Relaxed point defects in MgAlSi3AsCu2P8 (P-4)

Each is one defect in a periodic cell, named by the atoms that it adds and removes. Nearby atoms may have rearranged, and its site needn't be the most stable one. Unless it was free, the lattice is the bulk crystal's, which may come from another functional.

One Cu vacancy (Al4As4Cu7Mg4P32Si12), relaxed in r2SCAN:
63
Lattice="-10.8011 0 0 5.4005 5.4005 10.4794 0 21.6021 20.9589" pbc="T T T"
P -4.014 1.387 1.441
P -9.388 1.414 1.469
Si -5.401 2.698 2.655
Si 0 2.698 2.673
Si -5.399 5.392 5.238
Si -0.032 5.394 5.268
P -6.709 4.126 6.58
P -1.249 4.103 6.647
P -9.497 6.676 6.58
P -4.107 6.679 6.577
Si -2.692 5.386 7.805
Si 2.679 5.379 7.856
P -6.821 6.813 9.026
P -1.408 6.79 9.027
Mg 5.397 5.413 10.488
As -2.688 8.096 10.484
As 2.687 8.101 10.485
Mg -5.398 10.784 10.488
P -6.813 9.382 11.948
P -1.386 9.408 11.92
P -9.395 12.207 11.909
P -3.997 12.208 11.94
Si -5.401 13.499 13.136
Si 0 13.499 13.112
Cu -2.702 10.789 13.152
Cu 2.692 10.806 13.151
P -4.128 9.503 14.405
P 1.295 9.485 14.395
P -6.683 12.105 14.386
P -1.274 12.097 14.375
Al -2.696 13.493 15.721
Al 2.696 13.505 15.721
Si -5.37 16.203 15.747
P -6.705 14.921 17.059
P -1.294 14.918 17.056
P -9.492 17.471 17.059
P -4.152 17.494 17.126
Cu -5.401 13.499 18.295
Cu 0 13.499 18.291
Si -8.079 16.218 18.336
Si -2.709 16.211 18.284
P -6.796 17.723 19.398
P -3.993 14.807 19.506
P 1.42 14.784 19.505
P -1.398 17.593 19.506
Mg -5.448 16.267 20.884
As -2.698 18.921 20.932
As 2.697 18.878 20.932
P -6.807 20.191 22.388
P -1.403 20.19 22.419
Cu -2.698 21.609 23.632
Cu 2.709 21.591 23.63
P -4.128 20.301 24.854
P 1.283 20.294 24.865
P -6.696 22.914 24.875
P -1.273 22.895 24.884
Si -5.403 21.606 26.197
Al -2.661 24.321 26.25
Al 2.661 24.279 26.251
Cu -5.4 24.3 28.763
P 1.395 25.476 29.877
P -4.004 25.606 29.986
Mg 0.047 26.932 31.363
